Relaxed structures from a DFT study of interstitial Ti inside the layer in free-standing monolayer 1T-HfS2

They can include metastable forms and reference structures, such as a clean host or a free molecule. Learned potentials proposed many of the starting structures, and made any amorphous part.

A slab (Hf36S72Ti, charge +2, net moment 2 μB), relaxed in r2SCAN+rVV10:
109
Lattice="21.7999 0 0 -10.8999 18.8793 0 0 0 19" pbc="T T F"
Ti 9.087 17.83 7.461
S -1.816 7.329 8.545
S -3.642 10.483 8.53
S 0.01 10.483 8.529
S -5.461 13.642 8.545
S -1.817 13.646 8.529
S 1.828 13.641 8.543
S 19.985 1.029 8.632
S 5.439 1.054 8.606
S 9.083 1.06 8.599
S 12.728 1.054 8.604
S -0.009 4.168 8.604
S 3.633 4.184 8.606
S 7.265 4.195 8.614
S 10.902 4.194 8.613
S 14.536 4.184 8.604
S 18.178 4.168 8.603
S 1.835 7.33 8.56
S 5.46 7.336 8.599
S 9.083 7.344 8.613
S 12.708 7.337 8.599
S 16.333 7.331 8.559
S 3.652 10.478 8.558
S 7.277 10.496 8.604
S 10.891 10.496 8.605
S 14.515 10.479 8.559
S 5.47 13.657 8.601
S 12.698 13.658 8.605
S -7.296 16.787 8.605
S -3.634 16.803 8.559
S 0.001 16.803 8.557
S 3.663 16.787 8.601
S 7.286 16.792 8.629
S 10.884 16.792 8.633
S 1.777 1.026 8.656
S 16.39 1.027 8.652
S 9.085 13.681 8.654
Hf 7.279 0.008 10.035
Hf 10.89 0.008 10.034
Hf 14.5 0.01 10.047
Hf 16.325 3.171 10.048
Hf -3.653 6.326 9.981
Hf 0.021 6.326 9.981
Hf 3.646 6.299 10.036
Hf 14.523 6.299 10.035
Hf -5.446 9.441 9.985
Hf -1.816 9.448 9.958
Hf 1.814 9.441 9.985
Hf 5.451 9.426 10.034
Hf 12.717 9.426 10.035
Hf 10.911 12.55 10.05
Hf -7.247 12.552 9.981
Hf -3.625 12.582 9.957
Hf -0.007 12.582 9.956
Hf 3.615 12.552 9.978
Hf 7.258 12.551 10.048
Hf -5.41 15.733 9.981
Hf -1.816 15.73 9.984
Hf 1.778 15.733 9.978
Hf 3.67 0.009 10.051
Hf 1.843 3.172 10.05
Hf 5.463 3.154 10.058
Hf 9.084 3.152 10.052
Hf 12.705 3.154 10.055
Hf -1.816 3.255 10.092
Hf 7.272 6.291 10.052
Hf 10.896 6.291 10.05
Hf 9.084 9.426 10.056
Hf -8.987 15.677 10.095
Hf 5.355 15.678 10.088
Hf 0.062 0.035 10.216
Hf 18.109 0.034 10.211
Hf 9.085 15.661 10.213
S -3.625 8.401 11.417
S -0.007 8.402 11.417
S -5.436 11.539 11.416
S -1.816 11.538 11.397
S 1.804 11.54 11.415
S -3.627 14.672 11.416
S -0.004 14.672 11.415
S -1.815 17.81 11.45
S -0.016 2.132 11.517
S 3.63 2.096 11.488
S 7.267 2.089 11.482
S 10.902 2.088 11.481
S 14.538 2.095 11.485
S 18.184 2.131 11.516
S 5.443 5.249 11.483
S 9.084 5.245 11.488
S 12.725 5.248 11.481
S -1.816 5.289 11.461
S 1.803 5.263 11.459
S 16.364 5.262 11.458
S 3.617 8.402 11.451
S 7.26 8.397 11.481
S 10.908 8.396 11.481
S 14.551 8.401 11.45
S 5.427 11.541 11.457
S 9.083 11.542 11.486
S 12.74 11.54 11.459
S -7.226 14.661 11.462
S 3.596 14.662 11.458
S 7.229 14.683 11.514
S 10.938 14.682 11.517
S -9.063 17.799 11.518
S -5.44 17.809 11.459
S 1.809 17.809 11.456
S 5.43 17.799 11.513
S 9.083 17.83 11.539

A slab (Hf36S72Ti, charge +2), relaxed in r2SCAN+rVV10:
109
Lattice="21.7999 0 0 -10.8999 18.8793 0 0 0 19" pbc="T T F"
Ti 9.146 17.868 7.56
S 1.825 13.641 8.45
S 1.781 1.029 8.515
S 5.44 1.05 8.499
S 9.087 1.062 8.504
S 12.729 1.063 8.518
S 19.941 1.095 8.499
S -0.022 4.177 8.513
S 3.628 4.187 8.499
S 7.272 4.199 8.513
S 10.91 4.201 8.535
S 14.538 4.195 8.539
S 18.175 4.187 8.547
S -1.824 7.331 8.484
S 1.828 7.332 8.47
S 5.463 7.339 8.503
S 9.093 7.348 8.534
S 12.717 7.343 8.542
S 16.336 7.337 8.514
S -3.647 10.481 8.474
S 0.002 10.48 8.451
S 3.653 10.476 8.463
S 7.285 10.493 8.517
S 10.902 10.494 8.538
S 14.522 10.479 8.514
S -5.463 13.635 8.483
S -1.823 13.642 8.451
S 12.713 13.647 8.545
S 5.474 13.659 8.507
S 10.918 16.724 8.499
S -7.294 16.773 8.511
S -3.636 16.797 8.47
S -0.001 16.806 8.464
S 3.666 16.792 8.507
S 7.306 16.806 8.499
S 16.395 1.033 8.577
S 9.092 13.683 8.576
Hf 3.655 0.006 9.947
Hf 7.272 0.011 9.934
Hf 10.885 0.012 9.945
Hf 1.833 3.163 9.948
Hf 5.456 3.151 9.941
Hf -3.648 6.325 9.934
Hf 0.023 6.327 9.905
Hf 3.645 6.293 9.933
Hf -5.443 9.444 9.944
Hf -1.817 9.448 9.896
Hf 1.814 9.438 9.897
Hf 5.452 9.421 9.943
Hf 3.612 12.543 9.878
Hf -7.247 12.558 9.932
Hf -3.626 12.582 9.895
Hf -0.009 12.581 9.869
Hf -5.409 15.735 9.904
Hf -1.82 15.732 9.897
Hf 1.768 15.736 9.878
Hf 0.034 0.02 10.015
Hf 14.492 0.021 9.957
Hf 9.081 3.153 9.958
Hf 12.705 3.159 9.983
Hf 16.328 3.183 9.973
Hf -1.796 3.257 10.03
Hf 7.271 6.289 9.957
Hf 10.897 6.292 9.98
Hf 14.527 6.304 9.982
Hf 9.088 9.424 9.982
Hf 12.723 9.428 9.981
Hf 7.264 12.541 9.956
Hf 10.921 12.549 9.971
Hf -8.978 15.696 10.028
Hf 5.331 15.665 9.993
Hf 18.099 0.04 10.145
Hf 9.084 15.653 10.144
S 0.004 8.403 11.341
S -1.805 11.545 11.327
S 1.811 11.543 11.324
S -3.621 14.682 11.341
S 0.002 14.677 11.325
S 0.008 2.105 11.404
S 3.628 2.095 11.376
S 7.259 2.091 11.379
S 10.895 2.087 11.395
S 14.538 2.091 11.408
S 18.194 2.125 11.44
S 5.441 5.242 11.379
S 9.077 5.241 11.402
S 12.721 5.245 11.416
S -1.798 5.288 11.403
S 1.811 5.255 11.362
S 16.365 5.256 11.406
S -3.615 8.405 11.368
S 3.62 8.398 11.355
S 7.255 8.393 11.394
S 10.902 8.395 11.416
S 14.55 8.401 11.405
S -5.429 11.547 11.367
S 5.426 11.543 11.362
S 9.079 11.546 11.406
S 12.733 11.546 11.405
S -7.221 14.679 11.401
S 3.594 14.661 11.366
S 7.223 14.689 11.414
S 10.937 14.695 11.438
S -9.074 17.834 11.404
S -5.445 17.821 11.362
S -1.818 17.816 11.356
S 1.809 17.807 11.363
S 5.433 17.79 11.415
S 9.105 17.843 11.426

A slab (Hf36S72Ti), relaxed in r2SCAN+rVV10:
109
Lattice="21.7999 0 0 -10.8999 18.8793 0 0 0 19" pbc="T T F"
S 2.175 1.332 7.616
S 10.826 16.357 7.632
S -7.234 16.766 7.828
S 5.588 1.131 7.939
S 12.71 13.482 7.934
S -5.441 13.577 7.976
S -1.794 13.624 8.039
S -3.575 16.806 7.98
S 9.134 1.082 8.096
S 3.612 4.227 8.124
S 7.295 4.22 8.115
S 1.792 7.328 8.134
S 5.458 7.345 8.143
S -3.634 10.448 8.084
S 14.529 10.432 8.09
S 0.006 10.471 8.102
S 3.638 10.486 8.123
S 7.267 10.48 8.142
S 10.892 10.454 8.112
S 1.836 13.641 8.105
S 9.042 13.637 8.122
S 5.449 13.664 8.136
S 0.037 16.804 8.09
S 12.747 1.071 8.183
S -0.115 4.141 8.224
S 10.927 4.2 8.182
S -1.827 7.307 8.166
S 9.096 7.335 8.157
S 12.726 7.317 8.179
S 16.344 7.307 8.177
S 3.658 16.81 8.171
S 7.255 16.911 8.231
Hf -10.5 18.672 8.207
S 16.398 1.056 8.322
S 14.564 4.178 8.252
S 18.183 4.152 8.317
S 20.091 0.987 8.619
Hf 3.743 0.051 9.194
Hf 12.728 15.62 9.188
Hf -5.44 15.728 9.318
Hf 7.298 0.007 9.471
Hf 1.742 3.028 9.537
Hf 5.446 3.175 9.491
Hf -1.811 9.44 9.544
Hf -3.624 12.584 9.458
Hf 0.008 12.581 9.512
Hf 10.877 12.574 9.49
Hf 14.544 12.559 9.463
Hf -1.81 15.727 9.462
Hf 1.818 15.729 9.55
Hf 9.139 15.841 9.536
Hf 10.904 0.001 9.564
Hf 9.084 3.153 9.582
Hf -3.64 6.315 9.638
Hf 0.023 6.301 9.615
Hf 3.616 6.261 9.566
Hf 7.258 6.303 9.577
Hf 10.894 6.297 9.618
Hf -5.448 9.438 9.557
Hf 1.828 9.436 9.562
Hf 5.448 9.438 9.575
Hf 9.071 9.441 9.576
Hf 12.713 9.437 9.576
Hf 3.641 12.577 9.563
Hf 7.282 12.611 9.566
Hf 5.451 15.709 9.616
Hf 3.611 18.877 9.644
Hf 12.715 3.153 9.655
Hf 14.529 6.293 9.653
Hf 16.349 3.148 9.755
Hf -1.815 3.254 9.867
Hf 7.177 18.829 9.876
S -9.289 17.954 10.329
Ti 21.374 0.272 10.678
S 3.63 1.955 10.842
S -3.679 14.71 10.847
S -7.296 14.75 10.755
S 11.022 14.76 10.837
S -5.518 17.822 10.759
S 7.235 2.067 10.947
S -5.449 11.581 10.93
S -1.833 11.565 10.942
S 12.729 11.583 10.942
S -0.032 14.684 10.945
S -1.85 17.808 10.936
S 10.869 2.077 11.036
S 1.842 5.213 10.979
S 5.447 5.205 10.994
S 9.067 5.237 11.03
S -3.632 8.446 11.022
S 0.002 8.416 11.01
S 3.627 8.393 10.999
S 7.265 8.392 11.021
S 10.9 8.411 11.027
S 14.537 8.432 11.031
S 1.8 11.546 10.98
S 5.445 11.54 11
S 9.117 11.56 10.992
S 3.614 14.669 11.013
S 7.307 14.676 10.98
S 1.773 17.803 11.028
S 14.489 2.08 11.123
S 12.702 5.255 11.081
S 16.345 5.295 11.12
S 18.141 2.116 11.232
S -1.813 5.379 11.153
S 5.339 17.759 11.158
S 0.053 2.442 11.384
S 8.84 17.62 11.365

A slab (Hf36S72Ti, net moment 2 μB), relaxed in r2SCAN+rVV10:
109
Lattice="21.7999 0 0 -10.8999 18.8793 0 0 0 19" pbc="T T F"
S 2.148 1.357 7.65
S 10.798 16.346 7.651
S -7.279 16.79 7.861
S 5.57 1.14 7.964
S 12.697 13.487 7.963
S -5.462 13.59 7.976
S -1.811 13.633 8.024
S -3.599 16.816 7.977
S 9.125 1.087 8.098
S 7.299 4.223 8.132
S 3.644 4.255 8.119
S -1.833 7.314 8.143
S 1.805 7.34 8.114
S 5.477 7.348 8.136
S 10.892 10.446 8.131
S 14.521 10.435 8.096
S -3.648 10.454 8.076
S -0.003 10.477 8.074
S 3.642 10.484 8.103
S 7.275 10.462 8.135
S 1.826 13.645 8.074
S 5.447 13.647 8.113
S 9.037 13.595 8.116
S 0.024 16.813 8.078
S 3.651 16.812 8.142
S 12.746 1.076 8.181
S -0.093 4.155 8.221
S 10.934 4.199 8.191
S 9.105 7.329 8.173
S 12.731 7.311 8.19
S 16.341 7.305 8.18
S 7.257 16.884 8.22
Hf -10.46 18.63 8.222
S 16.412 1.05 8.306
S 18.197 4.144 8.306
S 14.573 4.173 8.26
S 20.152 0.957 8.629
Hf 3.75 0.064 9.229
Hf 12.719 15.601 9.226
Hf -5.446 15.73 9.331
Hf -3.633 12.59 9.449
Hf -1.819 15.732 9.449
Hf 7.302 0.007 9.479
Hf 1.81 3.155 9.539
Hf 5.475 3.19 9.528
Hf -1.818 9.456 9.53
Hf 1.821 9.456 9.534
Hf 10.877 12.541 9.527
Hf -0.005 12.59 9.488
Hf 3.622 12.576 9.534
Hf 14.545 12.554 9.477
Hf 1.803 15.727 9.53
Hf 9.071 15.726 9.535
Hf 10.902 0 9.561
Hf 9.095 3.153 9.594
Hf -3.643 6.323 9.631
Hf 0.02 6.339 9.58
Hf 3.639 6.308 9.561
Hf 7.275 6.306 9.598
Hf 10.904 6.291 9.638
Hf -5.448 9.439 9.56
Hf 5.448 9.44 9.57
Hf 9.077 9.426 9.597
Hf 12.718 9.426 9.592
Hf 7.256 12.571 9.561
Hf 5.421 15.694 9.578
Hf 3.605 18.874 9.631
Hf 12.72 3.149 9.665
Hf 14.534 6.29 9.665
Hf 16.351 3.147 9.751
Hf -1.81 3.269 9.854
Hf 7.17 18.814 9.852
S -9.325 17.97 10.365
Ti 21.339 0.279 10.719
S -3.685 14.714 10.843
S -7.304 14.752 10.783
S -5.527 17.829 10.784
S 3.627 1.987 10.852
S -5.444 11.581 10.933
S -1.837 11.572 10.932
S -0.038 14.685 10.933
S 10.992 14.744 10.85
S -1.85 17.804 10.935
S 7.243 2.066 10.971
S 10.878 2.069 11.043
S 5.448 5.225 11.008
S 1.852 5.262 10.985
S -3.623 8.442 11.02
S 0.004 8.427 10.989
S 3.62 8.413 10.997
S 7.259 8.396 11.032
S 14.547 8.426 11.041
S 5.425 11.538 10.997
S 9.099 11.549 11.007
S 1.792 11.553 10.958
S 12.732 11.575 10.969
S 7.27 14.645 10.984
S 3.607 14.664 10.989
S 1.78 17.797 11.02
S 14.508 2.067 11.125
S 9.074 5.234 11.052
S 12.715 5.246 11.094
S 16.364 5.283 11.124
S -1.794 5.378 11.135
S 10.905 8.405 11.051
S 5.351 17.745 11.133
S 18.177 2.092 11.211
S 8.842 17.573 11.338
S 0.1 2.45 11.35

A slab (Hf36S72Ti, net moment 4 μB), relaxed in r2SCAN+rVV10:
109
Lattice="21.7999 0 0 -10.8999 18.8793 0 0 0 19" pbc="T T F"
S 2.123 1.35 7.689
S 10.795 16.37 7.686
S 5.542 1.125 8.005
S 1.817 7.355 8.046
S -0.017 10.493 8.026
S 3.643 10.484 8.032
S 12.698 13.519 8.002
S -5.487 13.619 8.015
S 1.805 13.649 8.027
S 5.44 13.629 8.043
S -1.841 13.651 8.019
S -7.333 16.823 7.958
S -3.637 16.826 8.015
S 9.107 1.082 8.111
S -0.042 4.188 8.149
S 7.313 4.21 8.121
S 3.671 4.255 8.092
S -1.836 7.335 8.094
S 5.499 7.345 8.079
S 9.128 7.317 8.144
S 7.29 10.445 8.076
S 10.911 10.442 8.118
S -3.667 10.478 8.066
S 14.518 10.454 8.106
S 9.052 13.574 8.089
S -0.006 16.819 8.066
S 3.631 16.805 8.091
S 7.254 16.825 8.145
S 12.735 1.075 8.167
S 10.952 4.187 8.185
S 12.751 7.303 8.185
S 16.339 7.315 8.167
S 16.408 1.031 8.264
S 14.608 4.154 8.255
S 18.213 4.157 8.264
Hf -10.468 18.633 8.297
S 20.114 0.977 8.487
Hf 3.745 0.094 9.323
Hf 12.692 15.591 9.32
Hf -5.464 15.741 9.383
Hf 7.306 0.021 9.515
Hf 1.812 3.199 9.544
Hf 5.479 3.211 9.528
Hf 3.652 6.323 9.501
Hf 0.032 6.371 9.519
Hf 5.452 9.439 9.505
Hf -1.823 9.466 9.491
Hf 1.825 9.465 9.469
Hf 10.86 12.53 9.523
Hf 14.536 12.543 9.512
Hf -3.643 12.597 9.46
Hf -0.014 12.594 9.451
Hf 3.616 12.567 9.467
Hf 7.251 12.555 9.497
Hf -1.83 15.737 9.459
Hf 1.791 15.726 9.489
Hf 5.399 15.667 9.515
Hf 9.036 15.708 9.537
Hf 10.91 0.002 9.56
Hf 9.106 3.157 9.598
Hf -3.623 6.316 9.594
Hf 7.286 6.309 9.562
Hf 10.922 6.282 9.625
Hf -5.445 9.431 9.559
Hf 9.081 9.416 9.56
Hf 12.721 9.417 9.595
Hf 3.62 18.862 9.592
Hf 12.743 3.139 9.659
Hf 16.402 3.119 9.724
Hf 14.555 6.276 9.658
Hf -1.734 3.303 9.777
Hf 7.174 18.731 9.775
S -9.422 18.026 10.439
Ti 21.092 0.413 10.716
S -7.323 14.75 10.844
S -5.534 17.846 10.844
S 3.63 2.039 10.884
S 1.862 5.324 10.944
S 0.013 8.444 10.937
S 3.623 8.428 10.935
S 5.414 11.529 10.932
S -5.444 11.576 10.949
S -1.831 11.572 10.911
S 1.793 11.552 10.904
S 3.595 14.647 10.934
S 7.221 14.606 10.94
S -3.691 14.718 10.869
S -0.036 14.68 10.912
S 10.949 14.716 10.88
S -1.846 17.806 10.95
S 7.251 2.087 10.984
S 10.896 2.068 11.039
S 9.078 5.243 11.037
S 5.45 5.256 10.982
S -3.609 8.443 10.994
S 7.253 8.4 10.987
S 10.9 8.398 11.037
S 14.557 8.41 11.038
S 9.074 11.533 10.978
S 12.718 11.558 10.98
S 1.785 17.784 10.991
S 18.315 2.012 11.129
S 14.551 2.051 11.099
S 12.732 5.236 11.085
S 16.399 5.253 11.099
S -1.773 5.402 11.083
S 5.337 17.714 11.08
S 0.148 2.544 11.314
S 8.776 17.481 11.306

A slab (Hf36S72Ti), relaxed in r2SCAN+rVV10:
109
Lattice="21.7999 0 0 -10.8999 18.8793 0 0 0 19" pbc="T T F"
S 2.447 1.414 7.293
S 5.707 1.139 7.819
S 3.841 4.375 7.818
S -0.054 4.187 7.892
S -7.306 16.74 7.898
S 9.191 1.082 8.049
S 7.425 4.288 7.991
S -1.857 7.318 8.008
S 1.841 7.375 7.98
S -3.658 10.475 8.045
S -5.494 13.613 8.01
S -1.823 13.623 8.049
S -3.595 16.786 7.98
S 18.152 4.083 8.097
S 10.983 4.228 8.123
S 16.351 7.312 8.084
S 5.532 7.42 8.054
S 9.152 7.4 8.126
S 12.745 7.36 8.138
S -0.012 10.489 8.05
S 3.646 10.512 8.122
S 14.506 10.506 8.087
S 1.814 13.632 8.147
S 12.609 13.68 8.104
S 0.026 16.779 8.117
S 12.758 1.039 8.179
S 14.575 4.158 8.173
S 7.279 10.529 8.187
S 10.887 10.543 8.179
Hf 0.563 0.322 8.283
S 16.38 0.938 8.316
S 5.423 13.644 8.274
S 9.002 13.715 8.324
S 3.63 16.751 8.27
S 19.929 0.711 8.443
S 7.152 16.713 8.436
S 10.579 16.902 8.448
Hf 3.84 0.109 9.089
Hf 2.013 3.27 9.083
Hf 5.577 3.221 9.315
Hf 0.008 6.269 9.348
Hf -5.469 15.752 9.35
Hf 7.351 0.019 9.409
Hf 3.69 6.356 9.412
Hf 19.981 3.094 9.485
Hf 9.147 3.175 9.509
Hf 7.322 6.335 9.512
Hf 18.174 6.257 9.498
Hf -1.826 9.421 9.466
Hf 1.798 9.431 9.482
Hf 16.342 9.435 9.51
Hf -3.655 12.588 9.467
Hf -0.027 12.571 9.524
Hf 14.504 12.61 9.502
Hf -1.834 15.721 9.479
Hf 12.666 15.757 9.496
Hf 12.741 3.153 9.608
Hf 10.942 6.317 9.573
Hf 14.557 6.284 9.568
Hf 5.453 9.458 9.567
Hf 9.101 9.457 9.615
Hf 12.72 9.465 9.572
Hf 3.587 12.56 9.629
Hf 1.771 15.705 9.625
Hf 0.019 18.873 9.56
Hf 16.356 3.093 9.656
Hf 7.219 12.559 9.699
Hf 10.856 12.617 9.663
Hf 3.588 18.852 9.69
Hf 5.344 15.671 9.805
Hf 8.898 15.673 9.956
Hf 7.123 18.748 9.95
S 0.273 1.886 10.386
S -9.133 18.172 10.39
Ti 10.258 18.513 10.521
S 3.693 2.133 10.604
S 1.864 5.157 10.717
S -5.499 17.916 10.719
S 7.263 2.12 10.846
S 5.467 5.229 10.849
S -1.726 5.176 10.885
S -0.015 8.313 10.866
S -3.62 8.361 10.918
S 3.606 8.352 10.933
S -1.871 11.507 10.919
S -5.468 11.563 10.92
S -3.707 14.711 10.866
S -7.278 14.796 10.89
S -1.862 17.827 10.928
S 10.89 2.104 10.999
S 9.101 5.253 10.97
S 12.746 5.264 11.027
S 16.402 5.265 11.001
S 7.267 8.377 11.005
S 10.933 8.403 11.031
S 14.567 8.408 10.982
S 1.731 11.469 10.985
S 12.762 11.571 11.006
S -0.102 14.646 10.982
S 14.524 2.11 11.091
S 18.215 2.176 11.098
S 5.38 11.471 11.085
S 9.089 11.521 11.099
S 3.479 14.596 11.141
S 10.99 14.684 11.107
S 1.725 17.805 11.078
S 7.098 14.54 11.279
S 5.24 17.758 11.274
S 8.564 17.534 11.707

A slab (Hf36S72Ti, charge +1, net moment 1 μB), relaxed in r2SCAN+rVV10:
109
Lattice="21.7999 0 0 -10.8999 18.8793 0 0 0 19" pbc="T T F"
S 2.155 1.36 7.653
S 10.801 16.345 7.658
S -7.276 16.789 7.867
S 5.575 1.142 7.97
S 12.699 13.485 7.97
S -5.462 13.587 7.992
S -1.811 13.632 8.033
S -3.597 16.817 7.992
S 9.125 1.087 8.109
S 7.302 4.222 8.137
S 3.645 4.253 8.129
S -1.83 7.315 8.146
S 1.808 7.34 8.117
S 5.478 7.348 8.144
S 10.895 10.446 8.136
S 14.522 10.436 8.109
S -3.646 10.456 8.082
S -0.001 10.477 8.084
S 3.644 10.482 8.106
S 7.276 10.461 8.143
S 1.826 13.643 8.084
S 5.448 13.644 8.115
S 9.039 13.595 8.126
S 0.023 16.811 8.081
S 3.651 16.809 8.145
S 12.745 1.074 8.178
S -0.09 4.152 8.219
S 10.932 4.199 8.195
S 9.106 7.329 8.175
S 12.73 7.314 8.195
S 16.343 7.308 8.178
S 7.26 16.883 8.217
Hf -10.457 18.633 8.215
S 16.413 1.049 8.307
S 18.198 4.144 8.307
S 14.575 4.173 8.255
S 20.154 0.954 8.631
Hf 3.75 0.068 9.231
Hf 12.714 15.603 9.233
Hf -5.446 15.731 9.332
Hf 7.302 0.009 9.489
Hf 1.808 3.152 9.542
Hf 5.478 3.191 9.531
Hf -1.819 9.455 9.531
Hf 1.823 9.454 9.537
Hf 10.877 12.539 9.529
Hf -3.632 12.59 9.459
Hf -0.004 12.589 9.493
Hf 3.624 12.575 9.536
Hf 14.543 12.554 9.489
Hf -1.818 15.731 9.459
Hf 1.803 15.729 9.53
Hf 9.071 15.728 9.537
Hf 10.903 0.002 9.564
Hf 9.098 3.154 9.6
Hf -3.643 6.32 9.626
Hf 0.02 6.34 9.58
Hf 3.641 6.308 9.565
Hf 7.276 6.306 9.601
Hf 10.905 6.291 9.64
Hf -5.449 9.438 9.564
Hf 5.449 9.439 9.574
Hf 9.077 9.425 9.601
Hf 12.719 9.424 9.599
Hf 7.256 12.569 9.563
Hf 5.419 15.694 9.577
Hf 3.607 18.876 9.626
Hf 12.722 3.15 9.66
Hf 16.354 3.145 9.749
Hf 14.535 6.288 9.661
Hf -1.807 3.268 9.851
Hf 7.171 18.811 9.852
S -9.327 17.975 10.362
Ti 21.339 0.278 10.723
S -7.305 14.755 10.782
S -5.528 17.829 10.782
S 3.624 1.986 10.857
S -5.446 11.58 10.943
S -1.835 11.57 10.933
S -3.688 14.717 10.851
S -0.036 14.685 10.932
S 10.99 14.749 10.855
S -1.848 17.807 10.942
S 7.242 2.069 10.973
S 10.881 2.071 11.044
S 5.447 5.227 11.012
S 1.85 5.26 10.979
S -3.623 8.44 11.015
S 0.002 8.426 10.991
S 3.62 8.413 10.996
S 7.258 8.396 11.036
S 14.547 8.423 11.044
S 5.425 11.539 10.995
S 9.097 11.55 11.01
S 1.792 11.553 10.962
S 12.729 11.575 10.972
S 7.27 14.648 10.976
S 3.606 14.667 10.989
S 1.782 17.798 11.014
S 14.508 2.067 11.115
S 9.075 5.235 11.051
S 12.716 5.246 11.092
S 16.364 5.283 11.115
S -1.796 5.378 11.131
S 10.904 8.404 11.05
S 5.348 17.745 11.13
S 18.176 2.093 11.207
S 0.097 2.453 11.347
S 8.84 17.573 11.336

A slab (Hf36S72Ti, charge +1, net moment 3 μB), relaxed in r2SCAN+rVV10:
109
Lattice="21.7999 0 0 -10.8999 18.8793 0 0 0 19" pbc="T T F"
S 2.124 1.356 7.681
S 10.789 16.369 7.683
S -7.334 16.823 7.94
S 5.547 1.131 7.997
S 1.819 7.351 8.047
S -0.015 10.49 8.026
S 3.648 10.482 8.032
S 12.696 13.514 7.995
S -5.489 13.615 8.007
S 5.445 13.632 8.046
S -1.839 13.651 8.008
S 1.81 13.651 8.026
S -3.632 16.829 8.008
S 9.112 1.087 8.118
S 7.319 4.211 8.129
S 3.671 4.253 8.101
S -1.836 7.33 8.101
S 5.504 7.344 8.09
S 7.293 10.444 8.09
S 10.915 10.438 8.127
S 14.516 10.448 8.116
S -3.667 10.473 8.062
S 9.054 13.575 8.099
S -0.001 16.823 8.063
S 3.636 16.809 8.101
S 12.74 1.078 8.178
S -0.044 4.181 8.154
S 10.955 4.189 8.207
S 9.131 7.316 8.158
S 12.752 7.301 8.206
S 16.338 7.311 8.177
S 7.259 16.831 8.153
S 16.41 1.036 8.286
S 14.611 4.153 8.275
S 18.21 4.155 8.286
Hf -10.474 18.639 8.275
S 20.11 0.979 8.495
Hf 3.742 0.098 9.304
Hf 12.687 15.594 9.303
Hf -3.642 12.598 9.448
Hf -0.011 12.595 9.44
Hf -5.466 15.744 9.361
Hf -1.83 15.738 9.449
Hf 7.305 0.02 9.509
Hf 1.812 3.194 9.544
Hf 5.481 3.21 9.526
Hf 3.653 6.322 9.502
Hf 0.032 6.371 9.523
Hf 5.452 9.439 9.511
Hf -1.822 9.466 9.486
Hf 1.826 9.465 9.465
Hf 10.863 12.529 9.525
Hf 14.537 12.547 9.507
Hf 3.618 12.569 9.465
Hf 7.252 12.555 9.502
Hf 1.793 15.728 9.487
Hf 5.4 15.67 9.521
Hf 9.039 15.711 9.54
Hf 10.911 0.002 9.563
Hf 9.107 3.156 9.609
Hf -3.622 6.315 9.602
Hf 7.287 6.309 9.573
Hf 10.922 6.283 9.643
Hf -5.443 9.433 9.562
Hf 9.081 9.417 9.573
Hf 12.723 9.418 9.607
Hf 3.623 18.863 9.603
Hf 12.744 3.139 9.676
Hf 16.402 3.119 9.749
Hf 14.556 6.277 9.675
Hf -1.73 3.302 9.788
Hf 7.179 18.731 9.788
S -9.428 18.033 10.416
Ti 21.099 0.414 10.716
S -7.322 14.755 10.821
S -5.537 17.845 10.822
S 3.629 2.031 10.879
S 1.861 5.322 10.938
S 0.012 8.448 10.935
S 3.621 8.429 10.931
S 5.413 11.533 10.931
S -5.443 11.584 10.943
S -1.831 11.577 10.897
S 1.79 11.555 10.897
S 3.593 14.648 10.934
S 7.224 14.609 10.937
S -3.695 14.722 10.854
S -0.038 14.68 10.897
S 10.957 14.724 10.877
S -1.85 17.804 10.944
S 7.246 2.084 10.98
S 9.076 5.243 11.045
S 5.446 5.254 10.985
S -3.606 8.449 10.99
S 7.251 8.402 10.998
S 10.9 8.402 11.045
S 14.56 8.417 11.049
S 9.075 11.539 10.984
S 12.721 11.566 10.978
S 1.783 17.782 10.991
S 14.55 2.049 11.111
S 18.317 2.014 11.145
S 10.893 2.065 11.05
S 12.732 5.238 11.102
S 16.403 5.259 11.111
S -1.77 5.407 11.09
S 5.337 17.712 11.089
S 0.152 2.543 11.319
S 8.784 17.483 11.31
